Relaxed structures from a DFT study of these cases:
- B in place of one Nb atom in the top plane of the Nb(110) surface
- B in place of one Nb atom 2.2 Å below the Nb(110) surface
- B in place of one Nb atom 4.6 Å below the Nb(110) surface

They can include metastable forms, forms that only their symmetry keeps from distorting, and reference structures, such as a clean host or a free molecule. Many lattices were held, and may come from another functional. Learned potentials proposed many of the starting structures, and made any amorphous part.

A slab (1 B and 47 Nb atoms), relaxed in rev-vdW-DF2 with the first 16 atoms held:
48
Lattice="8.0564 0 0 -2.6855 7.5957 0 0 0 25.1" pbc="T T F"
Nb 4.028 0 5.5
Nb 6.714 0.949 5.5
Nb 1.343 1.899 5.5
Nb 4.028 2.848 5.5
Nb -1.343 3.798 5.5
Nb 1.343 4.747 5.5
Nb 4.028 5.697 5.5
Nb -1.343 6.646 5.5
Nb 0 0 7.826
Nb 2.686 0.949 7.826
Nb 5.371 1.899 7.826
Nb 0 2.848 7.826
Nb 2.686 3.798 7.826
Nb 5.371 4.747 7.826
Nb 0 5.697 7.826
Nb 2.686 6.646 7.826
Nb 4.029 2.844 10.143
Nb 1.339 4.746 10.143
Nb 6.717 0.948 10.16
Nb 1.338 1.891 10.168
Nb -1.343 3.798 10.153
Nb 4.029 5.697 10.155
Nb -1.344 6.648 10.16
Nb 1.344 7.595 10.153
Nb 2.679 3.785 12.444
Nb 2.675 0.934 12.486
Nb 5.37 1.901 12.458
Nb -0.009 2.832 12.485
Nb 5.38 4.748 12.467
Nb 0.005 5.695 12.458
Nb 2.686 6.653 12.467
Nb 5.368 7.59 12.515
Nb 4.042 0.003 14.795
Nb 1.357 1.914 14.818
Nb 4.048 2.823 14.799
Nb -1.34 3.809 14.794
Nb 1.317 4.754 14.799
Nb 3.992 5.64 14.75
Nb 6.734 0.908 14.88
Nb -1.384 6.648 14.881
B 4.964 7.014 16.494
Nb 2.791 1.001 16.974
Nb 5.371 1.846 17.037
Nb 0.021 2.961 16.974
Nb 5.335 4.748 17.03
Nb -0.043 5.674 17.038
Nb 2.704 6.607 17.03
Nb 2.688 3.795 17.066

A slab (1 B and 47 Nb atoms), relaxed in rev-vdW-DF2 with the first 16 atoms held:
48
Lattice="8.0564 0 0 -2.6855 7.5957 0 0 0 25.1" pbc="T T F"
Nb 4.028 0 5.5
Nb 6.714 0.949 5.5
Nb 1.343 1.899 5.5
Nb 4.028 2.848 5.5
Nb -1.343 3.798 5.5
Nb 1.343 4.747 5.5
Nb 4.028 5.697 5.5
Nb -1.343 6.646 5.5
Nb 0 0 7.826
Nb 2.686 0.949 7.826
Nb 5.371 1.899 7.826
Nb 0 2.848 7.826
Nb 2.686 3.798 7.826
Nb 5.371 4.747 7.826
Nb 0 5.697 7.826
Nb 2.686 6.646 7.826
Nb 4.022 2.846 10.148
Nb -1.325 3.786 10.113
Nb -1.341 6.654 10.148
Nb 4.021 0.006 10.165
Nb 6.697 0.935 10.181
Nb 1.333 1.907 10.168
Nb 1.351 4.769 10.181
Nb 4.014 5.708 10.159
Nb 5.385 4.739 12.371
Nb 2.617 1 12.48
Nb 5.301 1.884 12.462
Nb -0.043 2.88 12.458
Nb 2.674 3.853 12.491
Nb -0.008 5.769 12.461
Nb 5.316 7.59 12.491
Nb 2.716 6.626 12.672
B 4.437 5.409 14.323
Nb 6.574 3.898 14.725
Nb 3.859 0.121 14.824
Nb 6.628 1.084 14.795
Nb 1.244 1.97 14.8
Nb 3.895 3.033 14.812
Nb 1.188 4.785 14.794
Nb -1.56 6.712 14.812
Nb 3.18 6.297 16.022
Nb 5.248 1.974 16.917
Nb 5.217 4.857 16.878
Nb -0.111 5.79 16.917
Nb 2.548 1.047 17.015
Nb -0.199 2.99 17.018
Nb -0.022 0.225 17.14
Nb 2.467 3.747 17.139

A slab (1 B and 47 Nb atoms), relaxed in rev-vdW-DF2 with the first 16 atoms held:
48
Lattice="8.0564 0 0 -2.6855 7.5957 0 0 0 25.1" pbc="T T F"
Nb 4.028 0 5.5
Nb 6.714 0.949 5.5
Nb 1.343 1.899 5.5
Nb 4.028 2.848 5.5
Nb -1.343 3.798 5.5
Nb 1.343 4.747 5.5
Nb 4.028 5.697 5.5
Nb -1.343 6.646 5.5
Nb 0 0 7.826
Nb 2.686 0.949 7.826
Nb 5.371 1.899 7.826
Nb 0 2.848 7.826
Nb 2.686 3.798 7.826
Nb 5.371 4.747 7.826
Nb 0 5.697 7.826
Nb 2.686 6.646 7.826
Nb 1.344 1.899 10.134
Nb -1.336 3.807 10.126
Nb 4.028 5.697 10.134
Nb 1.336 7.585 10.123
Nb 6.654 0.992 10.199
Nb 4.088 2.806 10.2
Nb 1.366 4.731 10.164
Nb -1.365 6.663 10.165
Nb 8.041 0.012 12.413
Nb 2.769 1 12.4
Nb -0.077 2.799 12.4
Nb 2.701 3.788 12.413
Nb 5.35 4.656 12.4
Nb 0.001 5.697 12.41
Nb 2.706 6.74 12.4
B 5.386 1.905 12.623
Nb 4.05 0.025 14.679
Nb 6.691 0.965 14.667
Nb 1.346 1.898 14.693
Nb 4.056 2.829 14.665
Nb 6.696 3.768 14.675
Nb 1.348 4.744 14.677
Nb 4.03 5.695 14.693
Nb -1.344 6.647 14.676
Nb 2.704 0.965 16.909
Nb 5.374 1.897 16.942
Nb -0.014 2.829 16.909
Nb 2.669 3.81 16.924
Nb 5.363 4.723 16.908
Nb 0.002 5.694 16.92
Nb 2.699 6.665 16.909
Nb -2.663 7.58 16.924
